Relaxed structures from a DFT study of ZrCp(NMe2)3 adsorbed on bare AlN(10-10)

They can include metastable forms and reference structures, such as a clean host or a free molecule. Learned potentials proposed many of the starting structures, and made any amorphous part.

A slab (Al88C11H23N91Zr), relaxed in r2SCAN+rVV10 with the first 88 atoms held:
214
Lattice="13.624 0 0 -4.8548 12.4616 0 0 0 33" pbc="T T F"
N 3.315 0.979 5
N 9.066 2.111 5
N 1.194 3.244 5
N 6.945 4.377 5
N -0.928 5.51 5
N 4.824 6.643 5
N 10.575 7.776 5
N 2.703 8.909 5
N 8.454 10.042 5
N 0.581 11.175 5
N 6.333 12.307 5
Al 12.464 1.041 5.201
Al 4.592 2.174 5.201
Al 10.343 3.307 5.201
Al 2.47 4.44 5.201
Al 8.222 5.573 5.201
Al 0.349 6.705 5.201
Al 6.101 7.838 5.201
Al -1.772 8.971 5.201
Al 3.979 10.104 5.201
Al -3.893 11.237 5.201
Al 1.858 12.37 5.201
N 0.442 0.414 5.84
Al 9.7 0.579 5.763
N 6.193 1.547 5.84
Al 1.828 1.712 5.763
N 11.944 2.68 5.84
Al 7.579 2.845 5.763
N 4.072 3.813 5.84
Al -0.294 3.978 5.763
N 9.823 4.946 5.84
Al 5.458 5.111 5.763
N 1.95 6.079 5.84
Al -2.415 6.244 5.763
N 7.702 7.212 5.84
Al 3.337 7.377 5.763
N -0.171 8.345 5.84
Al 9.088 8.509 5.763
N 5.581 9.477 5.84
Al 1.215 9.642 5.763
N -2.292 10.61 5.84
Al 6.967 10.775 5.763
N 3.459 11.743 5.84
Al -0.906 11.908 5.763
N 10.11 0.962 7.64
N 2.237 2.095 7.64
N 7.988 3.228 7.64
N 0.116 4.361 7.64
N 5.867 5.494 7.64
N -2.006 6.627 7.64
N 3.746 7.759 7.64
N 9.497 8.892 7.64
N 1.625 10.025 7.64
N 7.376 11.158 7.64
N -0.497 12.291 7.64
Al 5.735 1.119 7.68
Al 11.487 2.252 7.68
Al 3.614 3.384 7.68
Al 9.365 4.517 7.68
Al 1.493 5.65 7.68
Al 7.244 6.783 7.68
Al -0.628 7.916 7.68
Al 5.123 9.049 7.68
Al -2.75 10.182 7.68
Al 3.002 11.315 7.68
Al 8.753 12.447 7.68
N 7.236 0.398 8.535
Al 2.873 0.565 8.512
N 12.988 1.531 8.535
Al 8.625 1.698 8.512
N 5.115 2.664 8.535
Al 0.752 2.831 8.512
N 10.866 3.797 8.535
Al 6.503 3.964 8.512
N 2.994 4.929 8.535
Al -1.369 5.096 8.512
N 8.745 6.062 8.535
Al 4.382 6.229 8.512
N 0.872 7.195 8.535
Al 10.133 7.362 8.512
N 6.624 8.328 8.535
Al 2.261 8.495 8.512
N -1.249 9.461 8.535
Al 8.012 9.628 8.512
N 4.503 10.594 8.535
Al 0.14 10.761 8.512
N -3.37 11.727 8.535
Al 5.891 11.894 8.512
Al 6.812 0 10.346
N 3.299 0.964 10.319
Al 12.559 1.131 10.342
N 9.041 2.109 10.334
Al 4.691 2.265 10.345
N 1.176 3.232 10.318
N 6.932 4.363 10.318
Al 2.569 4.531 10.342
N -0.959 5.501 10.33
Al 8.309 5.658 10.338
N 4.82 6.62 10.327
Al 0.44 6.794 10.342
N 10.563 7.766 10.313
N 2.694 8.891 10.324
Al -1.677 9.062 10.34
N 8.44 10.015 10.329
Al 4.081 10.192 10.347
N 0.57 11.158 10.321
Al -3.801 11.324 10.343
N 6.316 12.293 10.324
Al 10.428 3.407 10.351
Al 6.207 7.918 10.354
N 0.417 0.395 11.215
Al 9.668 0.558 11.172
N 6.176 1.527 11.21
Al 1.798 1.685 11.169
N 11.92 2.664 11.209
Al 7.532 2.835 11.212
N 4.049 3.794 11.202
Al -0.325 3.953 11.163
N 9.785 4.948 11.241
Al 5.442 5.067 11.204
N 1.929 6.064 11.209
Al 11.166 6.243 11.201
N 7.702 7.178 11.246
Al 3.317 7.343 11.174
N -0.191 8.326 11.212
Al 9.082 8.472 11.202
N 5.567 9.453 11.222
Al 1.19 9.612 11.171
N -2.314 10.592 11.21
Al 6.942 10.746 11.173
N 3.445 11.723 11.22
Al -0.934 11.881 11.169
N 10.127 0.985 13.019
N 2.247 2.11 13
N 7.99 3.262 13.05
N 0.135 4.379 12.999
N 5.898 5.497 13.015
N -2.021 6.658 13.027
N 3.77 7.768 13.025
N 9.523 8.879 13.018
N 1.653 10.036 13.012
N 7.399 11.18 13.016
N -0.473 12.309 12.999
Al 0.017 0.019 13.094
Al 5.756 1.166 13.081
Al 11.516 2.282 13.073
Al 3.652 3.402 13.068
Al 9.376 4.541 13.081
Al 1.522 5.673 13.078
Al 7.268 6.79 13.089
Al -0.612 7.941 13.078
Al 5.155 9.067 13.093
Al -2.728 10.204 13.076
Al 3.033 11.337 13.095
Al 2.788 0.481 13.642
Al 8.511 1.611 13.631
Al 0.657 2.745 13.641
Al -1.46 5.025 13.606
Al 4.293 6.113 13.642
Al 2.161 8.392 13.645
Al 7.938 9.54 13.631
Al 0.05 10.677 13.629
Al 5.796 11.805 13.648
N 5.114 2.674 13.828
N 10.887 3.832 13.819
N 2.997 4.931 13.838
N -1.227 9.487 13.836
N 7.243 0.408 13.856
N 12.996 1.554 13.86
Al 6.426 3.913 13.918
N 0.876 7.203 13.852
Al 10.118 7.352 13.939
N 6.659 8.337 13.853
N 4.525 10.603 13.864
N -3.347 11.744 13.854
N 8.739 6.051 14.065
H 5.643 6.255 15.664
N 6.715 4.414 15.799
N 10.339 7.613 15.811
H 10.461 3.012 15.884
H 4.616 4.796 15.884
H -1.265 6.912 15.854
H 8.689 8.952 15.876
H -3.337 9.742 15.902
H 6.772 7.881 15.962
H -1.454 8.621 16.101
C 5.568 5.276 16.156
H 7.125 2.364 16.25
H 5.434 2.801 16.303
Zr 8.744 5.7 16.28
C -1.908 7.655 16.331
C 9.717 8.871 16.251
C 6.438 3.159 16.546
H -1.816 5.165 16.597
C 10.22 3.626 16.737
C 10.925 4.795 17.087
C 6.832 7.914 17.054
H 5.545 5.478 17.232
H 7.112 8.942 17.325
H 9.638 8.917 17.344
H -1.88 7.491 17.414
H 5.822 7.75 17.456
H 6.513 3.322 17.626
N 7.78 6.96 17.616
H 8.499 2.634 17.708
C 9.185 3.458 17.672
C 10.318 5.351 18.241
C 9.238 4.517 18.596
H 10.629 6.25 18.751
C 7.839 7.227 19.043
H 8.017 8.297 19.221
H 8.558 4.651 19.422
H 8.624 6.677 19.548
H 6.881 6.986 19.527

A slab (Al88C11H23N91Zr), relaxed in r2SCAN+rVV10 with the first 88 atoms held:
214
Lattice="13.624 0 0 -4.8548 12.4616 0 0 0 33" pbc="T T F"
N 3.315 0.979 5
N 9.066 2.111 5
N 1.194 3.244 5
N 6.945 4.377 5
N -0.928 5.51 5
N 4.824 6.643 5
N 10.575 7.776 5
N 2.703 8.909 5
N 8.454 10.042 5
N 0.581 11.175 5
N 6.333 12.307 5
Al 12.464 1.041 5.201
Al 4.592 2.174 5.201
Al 10.343 3.307 5.201
Al 2.47 4.44 5.201
Al 8.222 5.573 5.201
Al 0.349 6.705 5.201
Al 6.101 7.838 5.201
Al -1.772 8.971 5.201
Al 3.979 10.104 5.201
Al -3.893 11.237 5.201
Al 1.858 12.37 5.201
N 0.442 0.414 5.84
Al 9.7 0.579 5.763
N 6.193 1.547 5.84
Al 1.828 1.712 5.763
N 11.944 2.68 5.84
Al 7.579 2.845 5.763
N 4.072 3.813 5.84
Al -0.294 3.978 5.763
N 9.823 4.946 5.84
Al 5.458 5.111 5.763
N 1.95 6.079 5.84
Al -2.415 6.244 5.763
N 7.702 7.212 5.84
Al 3.337 7.377 5.763
N -0.171 8.345 5.84
Al 9.088 8.509 5.763
N 5.581 9.477 5.84
Al 1.215 9.642 5.763
N -2.292 10.61 5.84
Al 6.967 10.775 5.763
N 3.459 11.743 5.84
Al -0.906 11.908 5.763
N 10.11 0.962 7.64
N 2.237 2.095 7.64
N 7.988 3.228 7.64
N 0.116 4.361 7.64
N 5.867 5.494 7.64
N -2.006 6.627 7.64
N 3.746 7.759 7.64
N 9.497 8.892 7.64
N 1.625 10.025 7.64
N 7.376 11.158 7.64
N -0.497 12.291 7.64
Al 5.735 1.119 7.68
Al 11.487 2.252 7.68
Al 3.614 3.384 7.68
Al 9.365 4.517 7.68
Al 1.493 5.65 7.68
Al 7.244 6.783 7.68
Al -0.628 7.916 7.68
Al 5.123 9.049 7.68
Al -2.75 10.182 7.68
Al 3.002 11.315 7.68
Al 8.753 12.447 7.68
N 7.236 0.398 8.535
Al 2.873 0.565 8.512
N 12.988 1.531 8.535
Al 8.625 1.698 8.512
N 5.115 2.664 8.535
Al 0.752 2.831 8.512
N 10.866 3.797 8.535
Al 6.503 3.964 8.512
N 2.994 4.929 8.535
Al -1.369 5.096 8.512
N 8.745 6.062 8.535
Al 4.382 6.229 8.512
N 0.872 7.195 8.535
Al 10.133 7.362 8.512
N 6.624 8.328 8.535
Al 2.261 8.495 8.512
N -1.249 9.461 8.535
Al 8.012 9.628 8.512
N 4.503 10.594 8.535
Al 0.14 10.761 8.512
N -3.37 11.727 8.535
Al 5.891 11.894 8.512
Al 6.801 -0.001 10.341
N 3.3 0.969 10.325
Al 12.564 1.13 10.342
N 9.047 2.103 10.317
N 1.174 3.24 10.324
Al 10.439 3.401 10.342
N 6.925 4.368 10.323
N -0.941 5.499 10.316
Al 8.324 5.663 10.348
N 4.794 6.633 10.331
Al 0.442 6.788 10.34
N 10.574 7.747 10.336
Al 6.194 7.922 10.343
N 2.69 8.896 10.314
N 8.446 10.019 10.321
Al 4.072 10.194 10.338
N 0.566 11.15 10.327
Al -3.792 11.321 10.339
N 6.32 12.288 10.32
Al 4.683 2.272 10.35
Al 2.558 4.538 10.353
Al -1.664 9.049 10.354
N 0.433 0.391 11.202
Al 9.668 0.554 11.16
N 6.169 1.534 11.218
Al 1.796 1.694 11.174
N 11.923 2.661 11.192
Al 7.549 2.822 11.173
N 4.041 3.804 11.236
Al -0.337 3.964 11.195
N 9.804 4.928 11.219
Al 5.424 5.089 11.175
N 1.923 6.079 11.248
Al 11.202 6.197 11.219
N 7.681 7.193 11.22
Al 3.299 7.377 11.206
N -0.171 8.304 11.244
Al 9.069 8.474 11.175
N 5.558 9.452 11.208
Al 1.206 9.606 11.197
N -2.306 10.587 11.212
Al 6.939 10.738 11.164
N 3.435 11.729 11.198
Al -0.932 11.882 11.172
N 10.122 0.984 12.984
N 2.244 2.121 13.029
N 8 3.249 13.009
N 0.122 4.382 12.997
N 5.873 5.515 13.018
N 3.731 7.788 13.039
N 9.527 8.9 13.023
N 1.655 10.024 13.003
N 7.407 11.158 12.995
N -0.476 12.325 13.013
Al 5.764 1.159 13.095
Al 11.502 2.29 13.051
Al 3.627 3.42 13.115
Al 9.416 4.53 13.093
Al 1.501 5.662 13.081
N -1.963 6.625 13.066
Al 7.27 6.804 13.095
Al -0.597 7.934 13.093
Al 5.144 9.073 13.076
Al -2.708 10.202 13.082
Al 3.029 11.344 13.061
Al -4.839 12.457 13.065
Al 2.772 0.476 13.646
Al 8.535 1.613 13.64
Al 0.617 2.738 13.635
Al 4.273 6.154 13.64
Al 10.04 7.248 13.642
Al 7.917 9.525 13.642
Al 0.078 10.69 13.629
Al 5.814 11.821 13.611
Al 6.406 3.879 13.651
N 12.979 1.512 13.801
N 10.884 3.794 13.847
N -1.196 9.491 13.822
N 4.534 10.633 13.81
N 7.255 0.414 13.851
N 5.122 2.689 13.874
Al -1.41 5.017 13.919
N 2.987 4.964 13.908
N 8.754 6.063 13.861
N 6.63 8.339 13.86
Al 2.235 8.501 13.925
N -3.35 11.731 13.855
N 0.874 7.182 14.055
H -0.855 3.032 15.509
H 0.827 3.722 15.579
H -1.846 7.84 15.629
N -0.744 5.154 15.783
H 4.449 8.155 15.826
N 2.419 8.821 15.792
H 2.241 10.953 15.812
H 4.24 9.878 15.943
H 0.688 10.048 15.945
C -0.207 3.786 15.968
C 1.751 10.061 16.227
Zr 0.88 6.88 16.256
C 3.812 8.927 16.264
H -1.88 9.436 16.323
H 11.04 6.03 16.428
H 11.091 4.285 16.529
C -1.753 8.378 16.574
H 2.564 4.196 16.711
C -1.936 5.191 16.672
H 3.928 6.452 16.86
H -0.125 3.505 17.017
H -2.568 8.068 17.246
N -0.465 8.118 17.196
C 2.306 5.029 17.347
H 1.765 10.153 17.32
C 3.022 6.238 17.401
H 3.887 8.851 17.352
H -1.644 5.275 17.725
H -0.658 9.937 18.227
C 1.228 5.129 18.258
C 2.383 7.084 18.348
C -0.421 8.883 18.428
H 0.5 4.373 18.494
H 2.69 8.079 18.626
C 1.29 6.385 18.879
H 0.557 8.851 18.898
H -1.169 8.519 19.148
H 0.59 6.749 19.614

A slab (Al88C11H23N91Zr), relaxed in r2SCAN+rVV10 with the first 88 atoms held:
214
Lattice="13.624 0 0 -4.8548 12.4616 0 0 0 33" pbc="T T F"
N 3.315 0.979 5
N 9.066 2.111 5
N 1.194 3.244 5
N 6.945 4.377 5
N -0.928 5.51 5
N 4.824 6.643 5
N 10.575 7.776 5
N 2.703 8.909 5
N 8.454 10.042 5
N 0.581 11.175 5
N 6.333 12.307 5
Al 12.464 1.041 5.201
Al 4.592 2.174 5.201
Al 10.343 3.307 5.201
Al 2.47 4.44 5.201
Al 8.222 5.573 5.201
Al 0.349 6.705 5.201
Al 6.101 7.838 5.201
Al -1.772 8.971 5.201
Al 3.979 10.104 5.201
Al -3.893 11.237 5.201
Al 1.858 12.37 5.201
N 0.442 0.414 5.84
Al 9.7 0.579 5.763
N 6.193 1.547 5.84
Al 1.828 1.712 5.763
N 11.944 2.68 5.84
Al 7.579 2.845 5.763
N 4.072 3.813 5.84
Al -0.294 3.978 5.763
N 9.823 4.946 5.84
Al 5.458 5.111 5.763
N 1.95 6.079 5.84
Al -2.415 6.244 5.763
N 7.702 7.212 5.84
Al 3.337 7.377 5.763
N -0.171 8.345 5.84
Al 9.088 8.509 5.763
N 5.581 9.477 5.84
Al 1.215 9.642 5.763
N -2.292 10.61 5.84
Al 6.967 10.775 5.763
N 3.459 11.743 5.84
Al -0.906 11.908 5.763
N 10.11 0.962 7.64
N 2.237 2.095 7.64
N 7.988 3.228 7.64
N 0.116 4.361 7.64
N 5.867 5.494 7.64
N -2.006 6.627 7.64
N 3.746 7.759 7.64
N 9.497 8.892 7.64
N 1.625 10.025 7.64
N 7.376 11.158 7.64
N -0.497 12.291 7.64
Al 5.735 1.119 7.68
Al 11.487 2.252 7.68
Al 3.614 3.384 7.68
Al 9.365 4.517 7.68
Al 1.493 5.65 7.68
Al 7.244 6.783 7.68
Al -0.628 7.916 7.68
Al 5.123 9.049 7.68
Al -2.75 10.182 7.68
Al 3.002 11.315 7.68
Al 8.753 12.447 7.68
N 7.236 0.398 8.535
Al 2.873 0.565 8.512
N 12.988 1.531 8.535
Al 8.625 1.698 8.512
N 5.115 2.664 8.535
Al 0.752 2.831 8.512
N 10.866 3.797 8.535
Al 6.503 3.964 8.512
N 2.994 4.929 8.535
Al -1.369 5.096 8.512
N 8.745 6.062 8.535
Al 4.382 6.229 8.512
N 0.872 7.195 8.535
Al 10.133 7.362 8.512
N 6.624 8.328 8.535
Al 2.261 8.495 8.512
N -1.249 9.461 8.535
Al 8.012 9.628 8.512
N 4.503 10.594 8.535
Al 0.14 10.761 8.512
N -3.37 11.727 8.535
Al 5.891 11.894 8.512
Al 6.806 -0.001 10.339
N 3.291 0.958 10.327
Al 12.573 1.13 10.349
N 9.052 2.089 10.317
Al 4.673 2.268 10.343
N 1.163 3.244 10.341
Al 10.442 3.389 10.34
N 6.918 4.366 10.316
N -0.944 5.5 10.313
Al 8.312 5.662 10.34
N 4.793 6.635 10.325
Al 0.436 6.794 10.331
N 10.565 7.76 10.312
Al 6.197 7.927 10.343
N 2.686 8.901 10.32
Al -1.682 9.057 10.329
N 8.463 10.011 10.34
Al 4.079 10.189 10.338
N 0.572 11.158 10.324
N 6.333 12.285 10.323
Al 2.549 4.544 10.359
Al -3.779 11.315 10.363
N 0.436 0.388 11.23
Al 9.68 0.545 11.163
N 6.162 1.535 11.2
Al 1.796 1.696 11.181
N 11.931 2.657 11.213
Al 7.544 2.816 11.156
N 4.033 3.8 11.226
Al -0.344 3.977 11.215
N 9.789 4.912 11.184
Al 5.417 5.084 11.165
Al 11.161 6.199 11.172
N 7.682 7.198 11.211
Al 3.295 7.371 11.194
N -0.179 8.349 11.191
Al 9.088 8.459 11.217
N 5.567 9.46 11.215
Al 1.212 9.634 11.219
Al 6.957 10.738 11.176
N 3.445 11.723 11.198
Al -0.918 11.877 11.19
N 1.904 6.083 11.256
N -2.287 10.565 11.268
N -2.005 6.636 12.934
Al -0.635 7.917 12.945
N 10.137 0.962 12.997
N 2.24 2.13 13.032
N 7.984 3.225 12.979
Al 9.372 4.518 13.049
N 5.867 5.51 12.994
N 3.761 7.781 13.015
N 1.666 10.036 13.038
N 7.422 11.155 13.023
N -0.484 12.327 12.995
Al 5.76 1.174 13.068
Al 11.51 2.279 13.08
Al 3.624 3.433 13.109
N 0.086 4.42 13.084
Al 1.47 5.719 13.123
Al 7.272 6.795 13.072
N 9.57 8.858 13.094
Al 5.163 9.069 13.081
Al -2.685 10.175 13.138
Al 3.043 11.341 13.056
Al -4.823 12.459 13.105
Al 2.783 0.488 13.646
Al 8.54 1.609 13.623
Al 6.415 3.886 13.643
Al 4.282 6.145 13.622
Al 5.817 11.797 13.634
Al 0.629 2.761 13.659
Al 7.945 9.508 13.658
N 7.253 0.418 13.812
N 10.833 3.778 13.822
Al -1.543 5.048 13.824
N 8.712 6.017 13.817
Al 10.063 7.175 13.826
N 4.529 10.612 13.848
Al 0.192 10.835 13.836
N 13.001 1.534 13.857
N 5.122 2.698 13.866
N 2.976 4.98 13.881
N 0.812 7.311 13.932
N 6.645 8.332 13.857
Al 2.275 8.469 13.873
N -3.324 11.72 13.884
N -1.12 9.431 14.006
H -0.446 6.286 15.31
H -2.439 8.189 15.442
Zr 0.013 8.68 15.74
N 0.338 10.962 15.733
C -1.429 6.162 15.781
H 2.516 6.312 15.785
C -2.522 7.151 15.789
N 2.313 8.477 15.829
H -1.786 11.19 15.877
H 2.41 11.325 15.937
H 4.011 0.23 16.04
H 3.774 10.008 15.961
C -0.864 11.612 16.28
C 2.157 7.125 16.424
C 1.481 11.543 16.445
H 6.244 0.172 16.461
C 3.431 9.147 16.527
H 1.103 6.849 16.649
H 4.284 8.46 16.575
C -1.724 5.232 16.794
C 10.216 6.749 16.81
H -1.137 4.35 17.013
H 9.294 7.257 17.058
C 10.674 5.564 17.381
H 2.66 7.088 17.391
H -2.427 9.542 17.382
H -0.879 11.539 17.37
H 3.165 9.436 17.549
H 1.513 11.173 17.478
N -0.485 8.775 17.743
H 10.152 4.978 18.123
C -1.798 9.195 18.204
H 1.341 8.162 18.608
H -2.328 8.368 18.693
C 0.305 8.35 18.883
H -1.714 10.018 18.927
H -0.101 7.437 19.345
H 0.313 9.131 19.655

A slab (Al88C11H23N91Zr), relaxed in r2SCAN+rVV10 with the first 88 atoms held:
214
Lattice="13.624 0 0 -4.8548 12.4616 0 0 0 33" pbc="T T F"
N 3.315 0.979 5
N 9.066 2.111 5
N 1.194 3.244 5
N 6.945 4.377 5
N -0.928 5.51 5
N 4.824 6.643 5
N 10.575 7.776 5
N 2.703 8.909 5
N 8.454 10.042 5
N 0.581 11.175 5
N 6.333 12.307 5
Al 12.464 1.041 5.201
Al 4.592 2.174 5.201
Al 10.343 3.307 5.201
Al 2.47 4.44 5.201
Al 8.222 5.573 5.201
Al 0.349 6.705 5.201
Al 6.101 7.838 5.201
Al -1.772 8.971 5.201
Al 3.979 10.104 5.201
Al -3.893 11.237 5.201
Al 1.858 12.37 5.201
N 0.442 0.414 5.84
Al 9.7 0.579 5.763
N 6.193 1.547 5.84
Al 1.828 1.712 5.763
N 11.944 2.68 5.84
Al 7.579 2.845 5.763
N 4.072 3.813 5.84
Al -0.294 3.978 5.763
N 9.823 4.946 5.84
Al 5.458 5.111 5.763
N 1.95 6.079 5.84
Al -2.415 6.244 5.763
N 7.702 7.212 5.84
Al 3.337 7.377 5.763
N -0.171 8.345 5.84
Al 9.088 8.509 5.763
N 5.581 9.477 5.84
Al 1.215 9.642 5.763
N -2.292 10.61 5.84
Al 6.967 10.775 5.763
N 3.459 11.743 5.84
Al -0.906 11.908 5.763
N 10.11 0.962 7.64
N 2.237 2.095 7.64
N 7.988 3.228 7.64
N 0.116 4.361 7.64
N 5.867 5.494 7.64
N -2.006 6.627 7.64
N 3.746 7.759 7.64
N 9.497 8.892 7.64
N 1.625 10.025 7.64
N 7.376 11.158 7.64
N -0.497 12.291 7.64
Al 5.735 1.119 7.68
Al 11.487 2.252 7.68
Al 3.614 3.384 7.68
Al 9.365 4.517 7.68
Al 1.493 5.65 7.68
Al 7.244 6.783 7.68
Al -0.628 7.916 7.68
Al 5.123 9.049 7.68
Al -2.75 10.182 7.68
Al 3.002 11.315 7.68
Al 8.753 12.447 7.68
N 7.236 0.398 8.535
Al 2.873 0.565 8.512
N 12.988 1.531 8.535
Al 8.625 1.698 8.512
N 5.115 2.664 8.535
Al 0.752 2.831 8.512
N 10.866 3.797 8.535
Al 6.503 3.964 8.512
N 2.994 4.929 8.535
Al -1.369 5.096 8.512
N 8.745 6.062 8.535
Al 4.382 6.229 8.512
N 0.872 7.195 8.535
Al 10.133 7.362 8.512
N 6.624 8.328 8.535
Al 2.261 8.495 8.512
N -1.249 9.461 8.535
Al 8.012 9.628 8.512
N 4.503 10.594 8.535
Al 0.14 10.761 8.512
N -3.37 11.727 8.535
Al 5.891 11.894 8.512
N 3.31 0.967 10.31
Al 12.548 1.127 10.319
N 9.069 2.088 10.322
Al 4.697 2.261 10.341
N 1.188 3.223 10.331
N 6.936 4.357 10.324
Al 2.566 4.534 10.341
N -0.942 5.491 10.329
Al 8.325 5.662 10.35
N 4.805 6.625 10.32
Al 0.441 6.804 10.349
N 10.547 7.774 10.329
Al 6.2 7.926 10.346
N 2.675 8.891 10.324
N 8.422 10.043 10.335
Al 4.071 10.189 10.345
N 0.547 11.159 10.317
Al -3.803 11.311 10.315
N 6.332 12.281 10.334
Al 1.945 12.45 10.338
Al 10.447 3.389 10.354
Al -1.69 9.075 10.357
N 0.45 0.421 11.16
Al 9.676 0.527 11.191
N 6.18 1.523 11.203
Al 1.859 1.697 11.199
N 11.955 2.645 11.248
Al 7.561 2.806 11.171
N 4.042 3.791 11.208
Al -0.304 3.953 11.175
N 9.819 4.923 11.224
Al 5.43 5.08 11.172
N 1.919 6.054 11.223
Al 11.179 6.23 11.175
N 7.688 7.191 11.211
Al 3.302 7.347 11.175
N -0.206 8.331 11.219
Al 9.042 8.505 11.21
N 5.557 9.452 11.205
Al 1.171 9.624 11.181
N -2.348 10.616 11.243
Al 6.922 10.736 11.248
N 3.428 11.719 11.2
Al -0.947 11.893 11.2
Al -4.823 12.449 12.878
N 10.129 0.966 12.999
N 8.037 3.244 13.012
N 0.142 4.345 13.037
N 5.896 5.514 13
N -1.984 6.651 13.017
N 3.75 7.762 13.003
N 9.499 8.938 13.029
N 1.613 10.039 13.014
N -0.53 12.292 12.981
Al 5.734 1.118 13.07
N 2.26 2.069 13.064
Al 11.491 2.25 13.083
Al 3.643 3.406 13.079
Al 9.411 4.545 13.103
Al 1.529 5.679 13.103
Al 7.273 6.827 13.083
Al -0.613 7.972 13.097
Al 5.15 9.07 13.069
Al -2.752 10.24 13.107
N 7.408 11.2 13.114
Al 3.02 11.322 13.069
Al 8.523 1.587 13.633
Al 6.429 3.877 13.615
Al -1.453 5.02 13.645
Al 4.299 6.139 13.646
Al 10.038 7.301 13.646
Al 2.16 8.41 13.646
Al 0.683 2.72 13.661
Al 0.038 10.707 13.708
N 7.236 0.4 13.838
N 5.155 2.692 13.78
N 6.618 8.335 13.835
N 4.488 10.579 13.81
N 10.919 3.799 13.871
N 3.016 4.937 13.867
N 8.773 6.085 13.856
N 0.873 7.211 13.86
N -1.265 9.502 13.861
Al 7.946 9.54 13.914
Al 5.766 11.83 13.868
Al 2.904 0.538 14.006
N 13.032 1.443 13.969
N -3.478 11.815 14.026
H 11.025 2.052 15.531
H 0.489 11.688 15.534
H -3.032 10.054 15.643
Zr 8.506 12.303 15.562
N 3.7 0.625 15.685
N 6.147 12.364 15.719
H 9.418 1.319 15.777
N 8.451 9.966 15.786
H -1.139 10.983 15.895
C 10.497 1.248 16.037
H 9.929 8.446 15.979
H 3.805 2.688 16.079
C -0.514 11.868 16.061
C 9.806 9.527 16.175
H 5.352 10.449 16.2
H 6.552 9.119 16.26
C 4.214 1.745 16.444
H 5.305 1.844 16.359
H 1.758 2.108 16.452
C 5.378 11.451 16.603
H 4.335 11.782 16.638
C 7.547 9.194 16.678
H 7.914 8.165 16.753
C 1.062 1.449 16.949
H -0.815 2.641 17.044
H 10.519 1.441 17.113
H -0.209 11.853 17.117
C -0.278 1.737 17.287
H -3.66 9.646 17.253
H -2.541 12.117 17.302
C 1.368 0.152 17.427
H 3.961 1.644 17.514
H 5.776 11.441 17.623
H 7.511 9.622 17.685
C 12.827 0.622 17.978
C -4.64 12.106 18.061
H 11.831 0.527 18.377
H 8.891 11.14 18.532
